Relaxed structures from a DFT study of these cases:
- Ge in place of one Al atom in the top plane of the Al/Ru-terminated RuAl(110) surface
- Ge in place of one Al atom 2.1 Å below the Al/Ru-terminated RuAl(110) surface
- Ge in place of one Al atom 4.2 Å below the Al/Ru-terminated RuAl(110) surface

They can include metastable forms, forms that only their symmetry keeps from distorting, and reference structures, such as a clean host or a free molecule. Many lattices were held, and may come from another functional. Learned potentials proposed many of the starting structures, and made any amorphous part.

A slab (35 Al, 1 Ge and 36 Ru atoms), relaxed in rev-vdW-DF2 with the first 24 atoms held:
72
Lattice="8.9748 0 0 -2.9916 8.4615 0 0 0 24.1" pbc="T T F"
Ru 4.487 0 5.5
Al 1.994 0.705 5.5
Ru -0.499 1.41 5.5
Al 5.983 2.115 5.5
Ru 3.49 2.821 5.5
Al 0.997 3.526 5.5
Ru -1.496 4.231 5.5
Al 4.986 4.936 5.5
Ru 2.493 5.641 5.5
Al 0 6.346 5.5
Ru -2.493 7.051 5.5
Al 3.989 7.756 5.5
Al 0 0 7.615
Ru 6.482 0.705 7.615
Al 3.989 1.41 7.615
Ru 1.496 2.115 7.615
Al -0.997 2.821 7.615
Ru 5.485 3.526 7.615
Al 2.992 4.231 7.615
Ru 0.499 4.936 7.615
Al -1.994 5.641 7.615
Ru 4.487 6.346 7.615
Al 1.994 7.051 7.615
Ru -0.499 7.756 7.615
Ru 4.487 -0.001 9.721
Al 1.994 0.707 9.714
Ru -0.499 1.41 9.721
Al 5.982 2.117 9.713
Ru 3.49 2.821 9.721
Al 0.998 3.525 9.713
Ru -1.495 4.231 9.721
Al 4.986 4.935 9.714
Ru 2.493 5.643 9.721
Al 0 6.346 9.714
Ru -2.493 7.052 9.721
Al 3.989 7.757 9.714
Al 0.001 0.002 11.839
Ru 6.481 0.709 11.834
Al 3.991 1.404 11.836
Ru 1.496 2.118 11.838
Al -0.997 2.821 11.839
Ru 5.485 3.524 11.838
Al 2.991 4.238 11.836
Ru 0.501 4.934 11.834
Al -1.994 5.64 11.838
Ru 4.488 6.347 11.833
Al 1.996 7.052 11.841
Ru -0.497 7.758 11.833
Al 1.999 0.703 13.939
Ru -0.495 1.414 13.943
Al 5.985 2.111 13.947
Ru 3.491 2.822 13.917
Al 0.998 3.532 13.947
Ru 7.478 4.229 13.942
Al 4.984 4.942 13.938
Al -0.015 6.341 13.922
Ru -2.491 7.053 13.942
Al 4.007 7.764 13.923
Ru 2.489 5.657 13.956
Ru 1.502 8.448 13.956
Ru 6.458 0.685 16.036
Al 3.986 1.465 16.043
Ru 1.485 2.098 16.035
Ru 5.499 3.547 16.033
Al 2.998 4.181 16.042
Ru 0.526 4.96 16.036
Ru 4.451 6.332 16.034
Ru -0.457 7.773 16.034
Al -0.995 2.823 16.058
Al -1.979 5.664 16.051
Ge 1.997 7.053 16.121
Al 5.972 8.442 16.052

A slab (35 Al, 1 Ge and 36 Ru atoms), relaxed in rev-vdW-DF2 with the first 24 atoms held:
72
Lattice="8.9748 0 0 -2.9916 8.4615 0 0 0 24.1" pbc="T T F"
Ru 4.487 0 5.5
Al 1.994 0.705 5.5
Ru -0.499 1.41 5.5
Al 5.983 2.115 5.5
Ru 3.49 2.821 5.5
Al 0.997 3.526 5.5
Ru -1.496 4.231 5.5
Al 4.986 4.936 5.5
Ru 2.493 5.641 5.5
Al 0 6.346 5.5
Ru -2.493 7.051 5.5
Al 3.989 7.756 5.5
Al 0 0 7.615
Ru 6.482 0.705 7.615
Al 3.989 1.41 7.615
Ru 1.496 2.115 7.615
Al -0.997 2.821 7.615
Ru 5.485 3.526 7.615
Al 2.992 4.231 7.615
Ru 0.499 4.936 7.615
Al -1.994 5.641 7.615
Ru 4.487 6.346 7.615
Al 1.994 7.051 7.615
Ru -0.499 7.756 7.615
Ru 4.488 0.005 9.72
Al 1.994 0.704 9.713
Ru 8.473 1.413 9.719
Al 5.985 2.112 9.714
Ru 3.49 2.82 9.724
Al 0.997 3.526 9.712
Ru -1.496 4.231 9.725
Al 4.985 4.94 9.714
Ru 2.496 5.639 9.719
Al 0.001 6.347 9.713
Ru 6.481 7.047 9.72
Al 3.989 7.756 9.717
Al 0.027 0.011 11.812
Al 3.993 1.408 11.844
Ru 1.501 2.121 11.835
Al 7.976 2.815 11.843
Ru 5.485 3.526 11.821
Al 2.995 4.237 11.843
Ru 0.495 4.931 11.834
Al 6.977 5.644 11.844
Al 1.969 7.041 11.812
Ru -0.498 7.757 11.839
Ru 6.487 0.691 11.858
Ru 4.483 6.361 11.858
Al 1.995 0.699 13.943
Ru 8.467 1.391 13.94
Al 5.97 2.16 13.939
Ru 3.478 2.814 13.943
Al 0.998 3.526 13.933
Ru -1.482 4.237 13.943
Al 5.001 4.891 13.939
Ru 2.504 5.66 13.939
Al 0.001 6.352 13.943
Ru 6.461 7.057 13.942
Ge 3.989 7.757 13.932
Ru 1.518 8.456 13.942
Ru 6.486 0.683 15.996
Ru 1.501 2.133 16.033
Ru 0.497 4.919 16.034
Ru 4.486 6.369 15.996
Ru -0.497 7.756 16.04
Al 0.034 0.021 16.096
Al 3.994 1.407 16.059
Al 7.97 2.806 16.051
Ru 5.486 3.525 16.059
Al 3.003 4.246 16.051
Al 6.978 5.644 16.06
Al 1.963 7.032 16.095

A slab (35 Al, 1 Ge and 36 Ru atoms), relaxed in rev-vdW-DF2 with the first 24 atoms held:
72
Lattice="8.9748 0 0 -2.9916 8.4615 0 0 0 24.1" pbc="T T F"
Ru 4.487 0 5.5
Al 1.994 0.705 5.5
Ru -0.499 1.41 5.5
Al 5.983 2.115 5.5
Ru 3.49 2.821 5.5
Al 0.997 3.526 5.5
Ru -1.496 4.231 5.5
Al 4.986 4.936 5.5
Ru 2.493 5.641 5.5
Al 0 6.346 5.5
Ru -2.493 7.051 5.5
Al 3.989 7.756 5.5
Al 0 0 7.615
Ru 6.482 0.705 7.615
Al 3.989 1.41 7.615
Ru 1.496 2.115 7.615
Al -0.997 2.821 7.615
Ru 5.485 3.526 7.615
Al 2.992 4.231 7.615
Ru 0.499 4.936 7.615
Al -1.994 5.641 7.615
Ru 4.487 6.346 7.615
Al 1.994 7.051 7.615
Ru -0.499 7.756 7.615
Ru 4.488 0 9.714
Al 1.996 0.711 9.715
Ru 8.472 1.404 9.727
Al 5.98 2.118 9.715
Ru 3.485 2.834 9.743
Al 0.971 3.515 9.687
Ru -1.496 4.231 9.728
Al 5.013 4.946 9.687
Ru 2.498 5.628 9.743
Al 0.003 6.344 9.715
Ru -2.489 7.058 9.727
Al 3.987 7.751 9.715
Al 0 0 11.844
Ru 6.491 0.709 11.832
Al 4.001 1.372 11.839
Ru 1.509 2.139 11.834
Al -0.999 2.825 11.842
Ru 5.458 3.535 11.835
Ge 2.992 4.231 11.841
Ru 0.526 4.926 11.835
Al -1.992 5.636 11.843
Ru 4.475 6.322 11.834
Al 1.983 7.09 11.839
Ru -0.507 7.753 11.832
Al 1.996 0.713 13.934
Ru 8.471 1.405 13.943
Al 5.979 2.119 13.934
Ru 3.485 2.836 13.92
Ru -1.496 4.231 13.942
Ru 2.499 5.626 13.92
Al 0.005 6.343 13.933
Ru -2.486 7.057 13.943
Al 3.988 7.749 13.934
Ru 4.488 0 13.954
Al 0.973 3.514 13.972
Al 5.011 4.948 13.972
Ru 6.484 0.706 16.032
Ru 1.503 2.111 16.047
Ru 5.485 3.517 16.043
Ru 0.499 4.945 16.043
Ru 4.482 6.352 16.047
Ru -0.5 7.756 16.032
Al 0 0.001 16.056
Al 3.989 1.412 16.051
Al -0.992 2.822 16.06
Al 2.992 4.232 16.051
Al 6.976 5.64 16.06
Al 1.996 7.05 16.051
